Relaxed structures from a DFT study of Ni(acac)2 adsorbed on Ni/Si-terminated NiSi(111) precovered with 2.6 Si per nm²

They can include metastable forms and reference structures, such as a clean host or a free molecule. Learned potentials proposed many of the starting structures, and made any amorphous part.

A slab (C10H14Ni57O4Si68, net moment 0.5 μB), relaxed in rev-vdW-DF2 with the first 68 atoms held:
153
Lattice="12.7812 0 0 -2.3901 12.0786 0 0 0 27.5" pbc="T T F"
Si 12.391 1.375 6
Si 5.402 4.395 6
Si 11.195 7.415 6
Si 4.207 10.434 6
Ni 7.761 0.351 6.214
Ni 0.773 3.371 6.214
Ni 6.566 6.391 6.214
Ni -0.422 9.41 6.214
Si 2.795 2.331 6.349
Si 8.588 5.351 6.349
Si 1.6 8.37 6.349
Si 7.393 11.39 6.349
Si 8.068 2.721 6.425
Si 1.08 5.741 6.425
Si 6.873 8.76 6.425
Si -0.115 11.78 6.425
Ni 10.09 1.681 6.56
Ni 3.102 4.701 6.56
Ni 8.895 7.721 6.56
Ni 1.907 10.74 6.56
Si 5.46 0.657 6.774
Si 11.253 3.677 6.774
Si 4.265 6.697 6.774
Si 10.058 9.716 6.774
Ni 4.741 2.824 7.511
Ni 10.534 5.844 7.511
Ni 3.546 8.863 7.511
Ni 9.339 11.883 7.511
Ni 1.213 1.257 7.78
Ni 7.007 4.277 7.78
Ni 0.018 7.296 7.78
Ni 5.811 10.316 7.78
Si 7.483 0.404 8.517
Si 0.494 3.424 8.517
Si 6.288 6.443 8.517
Si -0.701 9.463 8.517
Ni 8.646 2.4 8.731
Ni 1.658 5.42 8.731
Ni 7.451 8.439 8.731
Ni 0.463 11.459 8.731
Si 10.668 1.36 8.866
Si 3.16 1.75 8.942
Si 3.68 4.379 8.866
Si 8.953 4.77 8.942
Si 9.473 7.399 8.866
Si 1.965 7.789 8.942
Si 2.485 10.419 8.866
Si 7.758 10.809 8.942
Ni 5.182 0.71 9.077
Ni 10.975 3.73 9.077
Ni 3.987 6.749 9.077
Ni 9.78 9.769 9.077
Si 6.345 2.706 9.291
Si -0.643 5.725 9.291
Si 5.15 8.745 9.291
Si -1.838 11.765 9.291
Ni -0.167 1.853 10.028
Ni 5.627 4.873 10.028
Ni -1.362 7.892 10.028
Ni 4.432 10.912 10.028
Ni 9.087 0.286 10.296
Ni 2.099 3.305 10.296
Ni 7.892 6.325 10.296
Ni 0.903 9.345 10.296
Si 8.368 2.453 11.033
Si 1.38 5.472 11.033
Si 7.173 8.492 11.033
Si 0.185 11.512 11.033
Ni 3.741 1.427 11.239
Ni 9.538 4.456 11.239
Ni 2.547 7.459 11.246
Ni 8.34 10.474 11.197
Si 5.771 0.381 11.435
Si 11.044 0.77 11.441
Si 11.56 3.389 11.416
Si 4.584 6.428 11.415
Si 9.834 6.829 11.442
Si 10.334 9.417 11.42
Si 2.836 9.851 11.44
Si 4.034 3.82 11.453
Ni 6.062 2.757 11.607
Ni -0.923 5.765 11.595
Ni 4.86 8.793 11.597
Ni -2.117 11.806 11.607
Si 1.445 1.728 11.801
Si 7.238 4.752 11.764
Si 0.247 7.759 11.795
Si 6.046 10.794 11.782
Ni 0.724 3.904 12.544
Ni -0.504 9.924 12.499
Ni 7.725 0.9 12.59
Ni 6.505 6.972 12.731
Ni 9.944 2.276 12.789
Ni 1.712 11.369 12.813
Ni 2.949 5.341 12.866
Ni 8.733 8.322 12.926
Si 8.152 10.58 13.469
Si 3.443 1.438 13.576
Si 9.321 4.406 13.551
Si 2.207 7.495 13.568
Ni 4.464 3.489 13.715
Ni 10.315 6.475 13.696
Ni 3.196 9.564 13.726
Ni 11.511 0.494 13.756
Ni 6.859 4.497 13.937
Si 4.881 8.21 13.887
Ni 1.074 1.597 14.017
Si 6.19 2.141 13.989
Si 11.928 2.78 14.033
Si -0.679 5.198 13.983
Ni -0.142 7.634 14.011
Si 10.741 8.833 14.049
Ni 5.658 10.651 13.994
Si -1.835 11.276 13.998
Si 3.718 11.823 14.02
Si 4.928 5.742 14.248
Si 8.147 6.407 14.272
Si 0.982 9.64 14.338
Si 9.296 0.487 14.399
Si 2.269 3.556 14.366
Si 7.044 8.823 14.523
Si 8.367 2.609 14.749
Si 1.413 5.726 14.946
Si 0.252 11.844 15.064
O 5.176 5.913 16.03
O 7.806 6.653 15.956
C 7.327 8.007 16.287
Ni 6.863 5.025 16.61
H 9.35 8.731 16.603
C 5.01 7.054 16.817
H 2.873 7.152 16.811
C 5.993 7.969 16.949
H 4.988 1.045 17.027
C 8.387 8.694 17.135
O 5.84 3.601 17.205
H 10.663 2.827 17.321
O 8.481 4.472 17.338
H 8.08 9.726 17.366
C 3.706 7.105 17.534
H 5.775 8.828 17.589
C 6.319 2.545 17.758
C 8.671 3.323 17.886
C 5.316 1.452 18
C 7.67 2.363 18.096
H 3.563 6.186 18.125
H 8.53 8.143 18.078
C 10.099 3.028 18.249
H 3.65 7.979 18.194
H 7.96 1.415 18.547
H 4.422 1.864 18.489
H 5.73 0.635 18.603
H 10.557 3.909 18.721
H 10.188 2.157 18.909

A slab (C10H14Ni57O4Si68, net moment 1.1 μB), relaxed in rev-vdW-DF2 with the first 68 atoms held:
153
Lattice="12.7812 0 0 -2.3901 12.0786 0 0 0 27.5" pbc="T T F"
Si 12.391 1.375 6
Si 5.402 4.395 6
Si 11.195 7.415 6
Si 4.207 10.434 6
Ni 7.761 0.351 6.214
Ni 0.773 3.371 6.214
Ni 6.566 6.391 6.214
Ni -0.422 9.41 6.214
Si 2.795 2.331 6.349
Si 8.588 5.351 6.349
Si 1.6 8.37 6.349
Si 7.393 11.39 6.349
Si 8.068 2.721 6.425
Si 1.08 5.741 6.425
Si 6.873 8.76 6.425
Si -0.115 11.78 6.425
Ni 10.09 1.681 6.56
Ni 3.102 4.701 6.56
Ni 8.895 7.721 6.56
Ni 1.907 10.74 6.56
Si 5.46 0.657 6.774
Si 11.253 3.677 6.774
Si 4.265 6.697 6.774
Si 10.058 9.716 6.774
Ni 4.741 2.824 7.511
Ni 10.534 5.844 7.511
Ni 3.546 8.863 7.511
Ni 9.339 11.883 7.511
Ni 1.213 1.257 7.78
Ni 7.007 4.277 7.78
Ni 0.018 7.296 7.78
Ni 5.811 10.316 7.78
Si 7.483 0.404 8.517
Si 0.494 3.424 8.517
Si 6.288 6.443 8.517
Si -0.701 9.463 8.517
Ni 8.646 2.4 8.731
Ni 1.658 5.42 8.731
Ni 7.451 8.439 8.731
Ni 0.463 11.459 8.731
Si 10.668 1.36 8.866
Si 3.16 1.75 8.942
Si 3.68 4.379 8.866
Si 8.953 4.77 8.942
Si 9.473 7.399 8.866
Si 1.965 7.789 8.942
Si 2.485 10.419 8.866
Si 7.758 10.809 8.942
Ni 5.182 0.71 9.077
Ni 10.975 3.73 9.077
Ni 3.987 6.749 9.077
Ni 9.78 9.769 9.077
Si 6.345 2.706 9.291
Si -0.643 5.725 9.291
Si 5.15 8.745 9.291
Si -1.838 11.765 9.291
Ni -0.167 1.853 10.028
Ni 5.627 4.873 10.028
Ni -1.362 7.892 10.028
Ni 4.432 10.912 10.028
Ni 9.087 0.286 10.296
Ni 2.099 3.305 10.296
Ni 7.892 6.325 10.296
Ni 0.903 9.345 10.296
Si 8.368 2.453 11.033
Si 1.38 5.472 11.033
Si 7.173 8.492 11.033
Si 0.185 11.512 11.033
Ni 3.751 1.428 11.212
Ni 9.532 4.438 11.246
Ni 2.543 7.463 11.225
Ni 8.336 10.492 11.24
Si 5.775 0.375 11.421
Si 11.569 3.405 11.414
Si 4.04 3.816 11.442
Si 4.542 6.408 11.425
Si 9.819 6.827 11.448
Si 10.346 9.434 11.417
Si 11.026 0.8 11.456
Si 2.846 9.839 11.468
Ni 6.066 2.75 11.595
Ni -0.937 5.766 11.593
Ni 4.867 8.795 11.612
Ni -2.109 11.825 11.625
Si 1.453 1.736 11.733
Si 7.232 4.747 11.798
Si 0.257 7.757 11.785
Si 6.042 10.79 11.802
Ni 6.486 6.917 12.511
Ni -0.472 9.906 12.505
Ni 7.718 0.894 12.552
Ni 0.71 3.957 12.724
Ni 8.704 8.359 12.821
Ni 1.752 11.349 12.849
Ni 9.941 2.324 12.871
Ni 2.939 5.316 12.931
Si 3.525 1.428 13.48
Si 2.311 7.585 13.513
Si 9.2 4.481 13.569
Si 8.048 10.501 13.581
Ni 11.464 0.463 13.715
Ni 4.529 3.477 13.695
Ni 10.192 6.552 13.734
Ni 3.306 9.566 13.78
Ni 1.055 1.483 13.883
Si -0.908 5.189 13.889
Si 6.312 2.193 13.989
Ni 6.847 4.625 14.014
Si 4.947 5.826 14.049
Ni -0.121 7.641 14.015
Si 5.132 8.268 14.007
Si 10.727 8.815 14.002
Ni 5.673 10.659 14.017
Si -1.953 11.201 14
Si 3.754 11.853 14.029
Si 11.909 2.719 14.258
Si 2.355 3.383 14.255
Si 7.978 6.624 14.346
Si 9.268 0.536 14.365
Si 1.032 9.638 14.399
Si 1.257 5.775 14.548
Si 0.161 11.809 14.827
Si 8.409 2.71 14.949
Si 7.234 8.826 15.054
O 12.1 2.856 16.037
O 2.041 3.544 15.954
C 1.549 4.901 16.297
Ni 1.057 1.814 16.394
O 2.746 0.482 16.464
H 3.578 5.62 16.594
C -0.785 3.979 16.846
H 9.866 4.172 16.87
C 0.229 4.86 16.987
H 2.402 10.921 17.021
C 2.622 5.582 17.136
O 0.043 0.407 17.216
H 2.32 6.614 17.375
C 0.505 11.733 17.539
C 10.703 4.067 17.583
H 9.548 9.818 17.566
H 0.044 5.702 17.659
C 1.922 11.434 17.875
C -1.958 11.484 17.88
H 4.865 0.297 18.022
H 10.524 3.139 18.148
H 2.773 5.028 18.077
C -0.576 11.193 18.173
H 10.692 4.924 18.269
C 9.763 10.543 18.373
H 8.833 11.09 18.572
H 2.01 10.806 18.77
H -0.379 10.467 18.963
H 10.08 9.978 19.258

A slab (C10H14Ni57O4Si68, net moment 1.3 μB), relaxed in rev-vdW-DF2 with the first 68 atoms held:
153
Lattice="12.7812 0 0 -2.3901 12.0786 0 0 0 27.5" pbc="T T F"
Si 12.391 1.375 6
Si 5.402 4.395 6
Si 11.195 7.415 6
Si 4.207 10.434 6
Ni 7.761 0.351 6.214
Ni 0.773 3.371 6.214
Ni 6.566 6.391 6.214
Ni -0.422 9.41 6.214
Si 2.795 2.331 6.349
Si 8.588 5.351 6.349
Si 1.6 8.37 6.349
Si 7.393 11.39 6.349
Si 8.068 2.721 6.425
Si 1.08 5.741 6.425
Si 6.873 8.76 6.425
Si -0.115 11.78 6.425
Ni 10.09 1.681 6.56
Ni 3.102 4.701 6.56
Ni 8.895 7.721 6.56
Ni 1.907 10.74 6.56
Si 5.46 0.657 6.774
Si 11.253 3.677 6.774
Si 4.265 6.697 6.774
Si 10.058 9.716 6.774
Ni 4.741 2.824 7.511
Ni 10.534 5.844 7.511
Ni 3.546 8.863 7.511
Ni 9.339 11.883 7.511
Ni 1.213 1.257 7.78
Ni 7.007 4.277 7.78
Ni 0.018 7.296 7.78
Ni 5.811 10.316 7.78
Si 7.483 0.404 8.517
Si 0.494 3.424 8.517
Si 6.288 6.443 8.517
Si -0.701 9.463 8.517
Ni 8.646 2.4 8.731
Ni 1.658 5.42 8.731
Ni 7.451 8.439 8.731
Ni 0.463 11.459 8.731
Si 10.668 1.36 8.866
Si 3.16 1.75 8.942
Si 3.68 4.379 8.866
Si 8.953 4.77 8.942
Si 9.473 7.399 8.866
Si 1.965 7.789 8.942
Si 2.485 10.419 8.866
Si 7.758 10.809 8.942
Ni 5.182 0.71 9.077
Ni 10.975 3.73 9.077
Ni 3.987 6.749 9.077
Ni 9.78 9.769 9.077
Si 6.345 2.706 9.291
Si -0.643 5.725 9.291
Si 5.15 8.745 9.291
Si -1.838 11.765 9.291
Ni -0.167 1.853 10.028
Ni 5.627 4.873 10.028
Ni -1.362 7.892 10.028
Ni 4.432 10.912 10.028
Ni 9.087 0.286 10.296
Ni 2.099 3.305 10.296
Ni 7.892 6.325 10.296
Ni 0.903 9.345 10.296
Si 8.368 2.453 11.033
Si 1.38 5.472 11.033
Si 7.173 8.492 11.033
Si 0.185 11.512 11.033
Ni 3.743 1.422 11.247
Ni 8.349 10.481 11.18
Ni 9.518 4.465 11.271
Ni 2.57 7.452 11.251
Si 5.758 0.363 11.423
Si 11.037 0.78 11.449
Si 11.543 3.395 11.423
Si 4.058 3.797 11.408
Si 4.628 6.448 11.435
Si 9.832 6.829 11.448
Si 10.346 9.425 11.412
Si 2.859 9.821 11.432
Ni 6.074 2.739 11.605
Ni -0.927 5.773 11.603
Ni 4.883 8.794 11.592
Ni -2.119 11.809 11.608
Si 1.444 1.725 11.798
Si 7.206 4.775 11.781
Si 0.265 7.757 11.787
Si 6.051 10.778 11.78
Ni 0.711 3.902 12.541
Ni -0.48 9.927 12.511
Ni 7.713 0.865 12.554
Ni 9.916 2.285 12.81
Ni 2.929 5.27 12.789
Ni 1.728 11.326 12.8
Ni 6.443 7.074 12.865
Ni 8.74 8.316 12.89
Si 8.144 10.608 13.431
Si 3.432 1.381 13.584
Si 9.253 4.404 13.602
Si 2.305 7.446 13.571
Ni 4.464 3.399 13.661
Ni 10.261 6.458 13.728
Ni 3.267 9.523 13.709
Ni 11.495 0.505 13.764
Ni 6.815 4.503 13.945
Ni 1.055 1.57 14.004
Si 6.26 2.126 13.986
Si 11.921 2.783 14.029
Si -0.711 5.192 13.99
Si 4.871 5.673 13.987
Ni -0.116 7.597 13.994
Si 10.762 8.803 13.978
Ni 5.652 10.619 13.998
Si -1.879 11.246 14.001
Si 3.72 11.795 14.012
Si 2.265 3.517 14.329
Si 4.884 8.191 14.346
Si 1.046 9.577 14.319
Si 9.258 0.508 14.365
Si 8.071 6.402 14.39
Si 7.157 8.867 14.545
Si 8.389 2.659 14.936
Si 1.424 5.687 14.897
Si 0.236 11.752 15.007
O 7.594 6.713 16.03
O 4.832 7.71 16.053
Ni 5.589 5.716 16.233
H 9.81 8.133 16.245
C 7.628 8.189 16.324
C 9.003 8.529 16.875
O 6.458 4.15 16.966
H 9.128 9.62 16.96
H 6.712 1.315 17.136
O 3.907 5.406 17.131
C 5.264 8.427 17.146
C 6.586 8.612 17.31
H 1.489 4.172 17.515
H 3.483 9.533 17.491
C 5.836 3.217 17.594
C 3.608 4.327 17.756
C 4.474 3.237 17.938
H 9.11 8.082 17.878
C 6.664 2.019 17.987
C 4.164 8.866 18.046
H 7.692 2.328 18.215
H 6.931 9.153 18.194
C 2.218 4.275 18.336
H 3.573 7.993 18.365
H 4.087 2.375 18.481
H 6.229 1.486 18.842
H 1.995 5.222 18.847
H 4.551 9.394 18.927
H 2.089 3.437 19.031

A slab (C10H14Ni57O4Si68, net moment 1.3 μB), relaxed in rev-vdW-DF2 with the first 68 atoms held:
153
Lattice="12.7812 0 0 -2.3901 12.0786 0 0 0 27.5" pbc="T T F"
Si 12.391 1.375 6
Si 5.402 4.395 6
Si 11.195 7.415 6
Si 4.207 10.434 6
Ni 7.761 0.351 6.214
Ni 0.773 3.371 6.214
Ni 6.566 6.391 6.214
Ni -0.422 9.41 6.214
Si 2.795 2.331 6.349
Si 8.588 5.351 6.349
Si 1.6 8.37 6.349
Si 7.393 11.39 6.349
Si 8.068 2.721 6.425
Si 1.08 5.741 6.425
Si 6.873 8.76 6.425
Si -0.115 11.78 6.425
Ni 10.09 1.681 6.56
Ni 3.102 4.701 6.56
Ni 8.895 7.721 6.56
Ni 1.907 10.74 6.56
Si 5.46 0.657 6.774
Si 11.253 3.677 6.774
Si 4.265 6.697 6.774
Si 10.058 9.716 6.774
Ni 4.741 2.824 7.511
Ni 10.534 5.844 7.511
Ni 3.546 8.863 7.511
Ni 9.339 11.883 7.511
Ni 1.213 1.257 7.78
Ni 7.007 4.277 7.78
Ni 0.018 7.296 7.78
Ni 5.811 10.316 7.78
Si 7.483 0.404 8.517
Si 0.494 3.424 8.517
Si 6.288 6.443 8.517
Si -0.701 9.463 8.517
Ni 8.646 2.4 8.731
Ni 1.658 5.42 8.731
Ni 7.451 8.439 8.731
Ni 0.463 11.459 8.731
Si 10.668 1.36 8.866
Si 3.16 1.75 8.942
Si 3.68 4.379 8.866
Si 8.953 4.77 8.942
Si 9.473 7.399 8.866
Si 1.965 7.789 8.942
Si 2.485 10.419 8.866
Si 7.758 10.809 8.942
Ni 5.182 0.71 9.077
Ni 10.975 3.73 9.077
Ni 3.987 6.749 9.077
Ni 9.78 9.769 9.077
Si 6.345 2.706 9.291
Si -0.643 5.725 9.291
Si 5.15 8.745 9.291
Si -1.838 11.765 9.291
Ni -0.167 1.853 10.028
Ni 5.627 4.873 10.028
Ni -1.362 7.892 10.028
Ni 4.432 10.912 10.028
Ni 9.087 0.286 10.296
Ni 2.099 3.305 10.296
Ni 7.892 6.325 10.296
Ni 0.903 9.345 10.296
Si 8.368 2.453 11.033
Si 1.38 5.472 11.033
Si 7.173 8.492 11.033
Si 0.185 11.512 11.033
Ni 3.743 1.421 11.247
Ni 8.348 10.481 11.181
Ni 9.518 4.465 11.271
Ni 2.57 7.452 11.251
Si 5.759 0.363 11.423
Si 11.037 0.78 11.449
Si 11.542 3.395 11.422
Si 4.058 3.797 11.407
Si 4.628 6.448 11.435
Si 9.832 6.829 11.448
Si 10.346 9.425 11.412
Si 2.86 9.821 11.432
Ni 6.074 2.739 11.605
Ni -0.927 5.773 11.603
Ni 4.883 8.794 11.592
Ni -2.119 11.809 11.608
Si 1.444 1.724 11.798
Si 7.206 4.775 11.781
Si 0.265 7.756 11.787
Si 6.05 10.778 11.78
Ni 0.71 3.901 12.539
Ni -0.48 9.927 12.511
Ni 7.713 0.866 12.555
Ni 9.916 2.285 12.809
Ni 2.929 5.27 12.789
Ni 1.728 11.326 12.801
Ni 6.444 7.074 12.864
Ni 8.74 8.316 12.89
Si 8.144 10.608 13.431
Si 3.432 1.381 13.584
Si 9.254 4.404 13.602
Si 2.304 7.445 13.572
Ni 4.463 3.399 13.661
Ni 10.262 6.458 13.728
Ni 3.267 9.521 13.709
Ni 11.495 0.505 13.764
Ni 6.815 4.503 13.945
Ni 1.054 1.57 14.004
Si 6.258 2.125 13.987
Si 11.921 2.783 14.029
Si -0.709 5.193 13.99
Si 4.872 5.673 13.985
Ni -0.116 7.598 13.993
Si 10.761 8.803 13.978
Ni 5.651 10.618 13.998
Si -1.879 11.246 14.001
Si 3.72 11.794 14.012
Si 2.264 3.518 14.325
Si 4.882 8.187 14.35
Si 1.046 9.577 14.319
Si 9.258 0.507 14.366
Si 8.072 6.402 14.389
Si 7.155 8.867 14.545
Si 8.389 2.658 14.932
Si 1.425 5.688 14.902
Si 0.236 11.751 15.007
O 7.596 6.713 16.029
O 4.831 7.704 16.055
Ni 5.602 5.709 16.23
H 9.809 8.138 16.244
C 7.627 8.189 16.324
C 9.002 8.531 16.875
O 6.489 4.156 16.973
H 9.124 9.622 16.96
O 3.92 5.378 17.119
C 5.264 8.419 17.15
H 6.795 1.331 17.173
C 6.585 8.609 17.311
H 1.529 4.012 17.483
H 3.479 9.52 17.502
C 5.878 3.22 17.607
C 3.632 4.296 17.744
C 4.514 3.222 17.941
H 9.11 8.083 17.877
C 6.723 2.04 18.018
C 4.165 8.853 18.053
H 6.93 9.148 18.196
H 7.742 2.371 18.255
C 2.236 4.218 18.305
H 3.577 7.978 18.372
H 4.135 2.358 18.488
H 1.954 5.189 18.736
H 6.289 1.506 18.873
H 4.552 9.38 18.934
H 2.135 3.429 19.06
